Relaxed surfaces of K2Ba2TeNi3O12 (P-3m1)

Miller indices refer to the conventional cell with roughly a = 5.7 Å, c = 9.9 Å. A slab's termination, or an adsorbate's site, needn't be the most stable one. Unless it was free, the lattice is the bulk crystal's, which may come from another functional.

A (20-23) slab (12 Ba, 12 K, 18 Ni, 72 O and 6 Te atoms), relaxed in r2SCAN+U with the first 45 atoms held:
120
Lattice="5.7177 0 0 2.8589 24.6468 0 0 0 28.9037" pbc="T T F"
O 1.631 0.404 12.171
O 4.087 0.404 12.171
Te 5.718 7.847 12.476
O 4.087 15.29 12.781
O 7.348 15.29 12.781
K 2.859 5.712 12.932
O 5.718 5.95 12.87
Ni 2.859 16.657 12.925
Ba 5.718 3.026 12.972
O 2.859 2.756 13.059
O 4.121 18.099 13.101
O 7.314 18.099 13.101
Ni 2.859 0.939 13.464
O 1.262 8.426 13.827
O 4.455 8.426 13.827
O 5.718 23.768 13.869
Ni 5.718 9.868 14.003
K 5.718 20.812 13.996
Ba 2.859 23.498 13.956
O 4.489 11.235 14.147
O 6.946 11.235 14.147
O 2.859 20.575 14.058
Te 2.859 18.678 14.452
O 1.631 1.474 14.757
O 4.087 1.474 14.757
O 2.859 16.781 14.846
Ni 2.859 2.841 14.901
Ba 2.859 13.858 14.948
K 5.718 16.543 14.908
O 5.718 13.587 15.035
O 1.597 4.283 15.077
O 4.121 4.283 15.077
Ni 5.718 11.77 15.44
O 5.718 9.953 15.844
O 4.121 19.257 15.802
O 7.314 19.257 15.802
Ba 2.859 9.682 15.931
O 2.859 6.759 16.033
K 5.718 6.997 15.971
Ni 2.859 20.699 15.978
O 4.087 22.066 16.122
O 7.348 22.066 16.122
Te 2.859 4.862 16.427
O 4.489 12.305 16.733
O 6.946 12.305 16.733
O 0.712 0.469 7.678
O 5.006 0.469 7.678
Ni 5.718 2.112 8.026
O 2.859 12.932 8.045
O 1.251 3.435 8.237
O 4.467 3.435 8.237
Te 2.859 10.826 8.25
K 5.718 13.419 8.25
O 2.859 9.005 8.852
O 5.718 5.797 9.122
Ba 2.859 6.063 9.157
K 5.718 9.124 9.381
Ni 5.718 3.982 9.47
O 1.583 11.437 9.6
O 4.135 11.437 9.6
O 5.718 2.117 9.819
Ni 2.859 12.894 9.883
Ba 2.859 1.951 10.001
O 5.718 23.821 10.105
K 2.859 24.054 10.092
O 4.099 14.235 10.193
O 7.336 14.235 10.193
Te 5.718 21.632 10.292
O 1.242 4.492 10.797
O 4.476 4.492 10.797
O 5.718 19.805 10.831
Ni 5.718 5.841 10.949
O 1.265 7.287 11.123
O 4.453 7.287 11.123
O 2.859 16.609 11.109
Ba 5.718 16.885 11.184
K 2.859 19.903 11.349
Ni 2.859 14.739 11.448
O 4.445 22.234 11.633
O 6.99 22.234 11.633
O 2.859 12.913 11.816
K 2.859 10.026 11.87
Ni 5.718 23.706 11.93
Ba 5.718 12.726 12.007
O 5.718 9.744 12.063
O 2.859 2.951 16.81
Ba 2.859 0.006 16.886
Ni 5.718 13.658 16.968
K 5.718 2.876 17.058
O 2.859 24.449 17.103
O 4.448 15.131 17.262
O 6.988 15.131 17.262
Ni 2.859 22.582 17.445
K 2.859 17.469 17.551
O 1.586 5.464 17.764
O 4.131 5.464 17.764
Ba 5.718 20.591 17.805
O 2.859 20.759 17.799
Ni 2.859 6.886 17.937
O 1.62 8.27 18.066
O 4.098 8.27 18.066
O 5.718 17.566 18.059
Te 5.718 15.748 18.6
O 4.116 23.118 18.672
O 7.319 23.118 18.672
K 2.859 13.355 18.81
O 5.718 13.552 18.796
Ba 5.718 10.871 18.884
Ni 2.859 24.442 18.894
O 2.859 10.667 19.063
O 0.712 1.43 19.256
O 5.005 1.43 19.256
Ni 2.859 8.787 19.378
O 2.859 7.002 19.76
Ba 5.718 7.054 19.829
O 1.597 9.31 20.623
O 4.12 9.31 20.623
Ni 2.859 10.631 20.853
O 2.148 12.265 21.222
O 3.57 12.265 21.222

A (01-14) slab (10 Ba, 10 K, 15 Ni, 60 O and 5 Te atoms), relaxed in r2SCAN+U with the first 32 atoms held:
100
Lattice="5.7177 0 0 0 22.1135 0 0 0 26.2454" pbc="T T F"
O 0 8.132 11.332
O 0 19.193 11.412
O 1.597 3.215 11.74
O 4.121 3.215 11.74
O 1.631 14.32 11.686
O 4.087 14.32 11.686
O 1.262 10.091 12.304
O 4.455 10.091 12.304
O 1.228 21.099 12.358
O 4.489 21.099 12.358
O 2.859 16.226 12.632
O 2.859 5.173 12.712
K 0 5.278 12.934
Ba 0 16.361 12.881
Te 0 8.87 13.123
Ni 2.859 14.432 13.056
Ni 0 19.927 13.123
Ni 2.859 3.309 13.189
K 0 12.462 13.311
Ba 0 1.379 13.364
O 2.859 12.567 13.534
O 2.859 1.515 13.614
O 1.262 7.65 13.941
O 4.455 7.65 13.941
O 1.228 18.756 13.888
O 4.489 18.756 13.888
O 1.597 14.526 14.506
O 4.121 14.526 14.506
O 1.631 3.42 14.56
O 4.087 3.42 14.56
O 0 20.661 14.834
O 0 9.608 14.914
O 0.715 12.423 7.675
O 5.003 12.423 7.675
O 1.386 1.019 7.987
O 4.332 1.019 7.987
O 2.859 7.166 8.007
O 2.859 18.075 8.112
Ni 2.859 5.617 8.647
Te 0 0.109 8.725
Ni 0 11.066 8.663
K 0 18.56 8.678
Ba 0 7.542 8.757
Ni 2.859 16.573 8.801
K 0 3.302 8.944
O 2.859 3.748 9.126
O 2.859 14.707 9.209
Ba 0 14.36 9.419
O 1.214 9.895 9.475
O 4.504 9.895 9.475
O 1.219 20.846 9.547
O 4.499 20.846 9.547
O 1.556 5.675 10.12
O 4.161 5.675 10.12
O 1.607 16.621 10.098
O 4.111 16.621 10.098
K 2.859 0.888 10.354
O 0 11.84 10.463
O 0 0.73 10.558
Ni 0 10.026 10.838
Ba 2.859 11.807 10.768
Te 2.859 4.433 10.897
Ni 2.859 15.473 10.906
Ni 0 20.978 10.971
K 2.859 7.975 11.208
Ba 2.859 19.183 11.192
K 2.859 9.766 15.038
Ba 2.859 20.672 15.054
Ni 2.859 2.268 15.339
Te 2.859 13.308 15.348
Ni 0 18.876 15.274
Ni 0 7.715 15.408
Ba 2.859 5.934 15.478
O 0 17.011 15.687
O 0 5.9 15.782
K 2.859 16.853 15.892
O 1.607 1.12 16.147
O 4.111 1.12 16.147
O 1.556 12.066 16.125
O 4.161 12.066 16.125
O 1.219 19.008 16.699
O 4.499 19.008 16.699
Ba 0 3.38 16.826
O 1.214 7.845 16.77
O 4.504 7.845 16.77
O 2.859 3.033 17.036
O 2.859 13.993 17.12
K 0 14.439 17.301
Ni 2.859 1.167 17.445
Ba 0 10.199 17.488
Te 0 17.632 17.521
Ni 0 6.675 17.582
Ni 2.859 12.124 17.598
K 0 21.294 17.567
O 2.859 21.779 18.133
O 2.859 10.575 18.238
O 1.386 16.721 18.258
O 4.332 16.721 18.258
O 0.715 5.318 18.571
O 5.003 5.318 18.571
